Relaxed structures: Pm-3m CsPbBr3(100) on I-42m Cu2HgSiTe4(001)

1 cell of CsPbBr3(100) on 1 of Cu2HgSiTe4(001), with [001] along [100]; the film is strained by +4.1% and +4.1% in the plane and −1.2% along its normal. The learned potential PET-MAD placed the film on the substrate, for up to three pairs of terminations. DFT then relaxed up to 6 Å on each side of the interface, with the rest of the substrate held and the rest of the film rigid, and the same atoms of each slab alone.

The interface (12 Br, 4 Cs, 8 Cu, 4 Hg, 4 Pb, 4 Si and 16 Te atoms), relaxed in r2SCAN+rVV10:
52
Lattice="6.1213 0 0 0 6.1213 0 0 0 57.6" pbc="T T F"
Cu 3.059 0.046 6.978
Te 4.968 1.529 7.005
Te 1.196 4.625 7.006
Hg 3.053 3.045 8.503
Si 6.12 6.12 8.669
Te 1.426 1.411 10.229
Te 4.687 4.707 10.221
Cu 3.061 0 11.574
Cu 0 3.061 11.574
Te 4.463 1.659 12.925
Te 1.659 4.463 12.925
Hg 0 0 14.523
Si 3.061 3.061 14.523
Te 1.659 1.659 16.12
Te 4.463 4.463 16.12
Cu 3.061 0 17.471
Cu 0 3.061 17.471
Te 4.719 1.402 18.822
Te 1.402 4.719 18.822
Si 0 0 20.419
Hg 3.061 3.061 20.419
Te 1.402 1.402 22.017
Te 4.719 4.719 22.017
Cu 3.061 0 23.368
Cu 0 3.061 23.368
Te 4.479 1.651 24.695
Te 1.622 4.486 24.733
Si 3.077 3.073 26.268
Hg 0.008 0.072 26.397
Te 1.895 1.567 27.934
Te 4.381 4.502 27.9
Cu 5.833 2.583 28.451
Br 5.059 1.142 30.326
Cs 1.8 4.731 30.874
Pb 4.96 1.53 33.207
Br 1.896 1.595 33.286
Br 4.909 4.562 33.306
Br 5.006 1.43 36.159
Cs 1.946 4.491 36.159
Br 1.946 1.43 39.065
Pb 5.006 1.43 39.065
Br 5.006 4.491 39.065
Br 5.006 1.43 41.971
Cs 1.946 4.491 41.971
Br 1.946 1.43 44.877
Pb 5.006 1.43 44.877
Br 5.006 4.491 44.877
Br 5.193 1.242 47.847
Cs 1.921 4.515 47.864
Br 2.053 1.472 50.231
Br 4.962 4.373 50.235
Pb 4.859 1.562 50.608

The strained slab of Pm-3m CsPbBr3(100) alone (12 Br, 4 Cs and 4 Pb atoms), relaxed in r2SCAN+rVV10:
20
Lattice="6.1213 0 0 0 6.1213 0 0 0 33.6" pbc="T T F"
Br 5.011 1.152 6.648
Cs 1.881 4.803 7.401
Pb 4.979 1.489 9.501
Br 1.923 1.627 9.62
Br 4.958 4.562 9.669
Br 5.014 1.426 12.527
Cs 1.954 4.487 12.527
Br 1.954 1.426 15.433
Pb 5.014 1.426 15.433
Br 5.014 4.487 15.433
Br 5.014 1.426 18.339
Cs 1.954 4.487 18.339
Br 1.954 1.426 21.244
Pb 5.014 1.426 21.244
Br 5.014 4.487 21.244
Br 5.201 1.238 24.215
Cs 1.93 4.511 24.232
Br 2.061 1.468 26.599
Br 4.971 4.369 26.603
Pb 4.868 1.557 26.975

The interface (12 Br, 4 Cs, 8 Cu, 4 Hg, 4 Pb, 4 Si and 16 Te atoms), relaxed in r2SCAN+rVV10:
52
Lattice="6.1213 0 0 0 6.1213 0 0 0 57.6" pbc="T T F"
Cu 3.059 0.046 6.641
Te 4.968 1.529 6.669
Te 1.196 4.625 6.669
Hg 3.053 3.045 8.166
Si 6.12 6.12 8.332
Te 1.426 1.411 9.893
Te 4.687 4.707 9.885
Cu 3.061 0 11.238
Cu 0 3.061 11.238
Te 4.463 1.659 12.588
Te 1.659 4.463 12.588
Hg 0 0 14.186
Si 3.061 3.061 14.186
Te 1.659 1.659 15.784
Te 4.463 4.463 15.784
Cu 3.061 0 17.134
Cu 0 3.061 17.134
Te 4.719 1.402 18.485
Te 1.402 4.719 18.485
Si 0 0 20.083
Hg 3.061 3.061 20.083
Te 1.402 1.402 21.68
Te 4.719 4.719 21.68
Cu 3.061 0 23.031
Cu 0 3.061 23.031
Te 4.479 1.65 24.375
Te 1.643 4.468 24.38
Hg 0.042 0.049 26.012
Si 3.065 3.061 25.953
Te 1.832 1.582 27.602
Te 4.345 4.553 27.553
Cu 0.032 3.082 28.435
Pb 3.075 3.324 30.516
Br 0.005 3.171 30.912
Br 3.014 6.093 31.121
Br 3.107 2.931 33.377
Cs 6.086 0.188 33.507
Br 3.066 0.087 36.294
Br 0.005 3.148 36.294
Pb 3.066 3.148 36.294
Cs 0.005 0.087 39.2
Br 3.066 3.148 39.2
Br 3.066 0.087 42.106
Br 0.005 3.148 42.106
Pb 3.066 3.148 42.106
Cs 0.005 0.087 45.012
Br 3.066 3.148 45.012
Br 3.058 0.079 47.926
Br 6.119 3.139 47.924
Pb 3.056 3.146 48.073
Cs 0.009 0.087 50.23
Br 3.03 3.131 50.935

The strained slab of Pm-3m CsPbBr3(100) alone (12 Br, 4 Cs and 4 Pb atoms), relaxed in r2SCAN+rVV10:
20
Lattice="6.1213 0 0 0 6.1213 0 0 0 33.6" pbc="T T F"
Pb 2.907 3.277 6.619
Br 0.091 3.202 6.992
Br 3.004 6.072 7.005
Cs 6.078 0.177 9.359
Br 3.225 2.894 9.367
Br 3.066 0.089 12.34
Br 0.005 3.15 12.34
Pb 3.066 3.15 12.34
Cs 0.005 0.089 15.245
Br 3.066 3.15 15.245
Br 3.066 0.089 18.151
Br 0.005 3.15 18.151
Pb 3.066 3.15 18.151
Cs 0.005 0.089 21.057
Br 3.066 3.15 21.057
Br 3.058 0.081 23.971
Br 6.119 3.142 23.969
Pb 3.057 3.148 24.119
Cs 0.009 0.089 26.275
Br 3.03 3.133 26.981
